Relaxed crystal structures

La2WO6 (I41/acd), relaxed in HSE06:
{"group": "I4_1/acd", "origin": 2, "cell": {"a": 5.792, "c": 32.253}, "sites": [["La", "16d", 0, 0.25, 0.5381], ["W", "8a", 0, 0.25, 0.375], ["O", "16e", 0.2558, 0, 0.25], ["O", "32g", 0.1691, 0.417, 0.4102]]}

LaSbO3 (Pnma), relaxed in PBE0:
{"group": "Pnma", "cell": {"a": 6.664, "b": 8.669, "c": 5.836}, "sites": [["La", "4b", 0, 0, 0.5], ["Sb", "4c", -0.0026, 0.25, 0.981], ["O", "4c", 0.055, 0.25, 0.3104], ["O", "8d", 0.1723, 0.0806, 0.869]]}

LaAsO3 (P21/m), relaxed in HSE06:
{"group": "P2_1/m", "cell": {"a": 4.428, "b": 5.324, "c": 6.592, "beta": 114.69}, "sites": [["La", "2e", 0.366, 0.25, 0.7031], ["As", "2e", 0.0683, 0.25, 0.1463], ["O", "2e", 0.4444, 0.25, 0.1177], ["O", "4f", 0.1485, 0.0044, 0.3411]]}

LaAsO3 (P21/c), relaxed in HSE06:
{"group": "P2_1/c", "cell": {"a": 6.492, "b": 7.028, "c": 8.458, "beta": 128.08}, "sites": [["La", "4e", 0.1524, 0.1423, 0.3727], ["As", "4e", 0.3639, 0.6686, 0.6086], ["O", "4e", 0.0846, 0.6787, 0.9771], ["O", "4e", 0.2058, 0.0193, 0.9378], ["O", "4e", 0.3786, 0.5985, 0.8143]]}
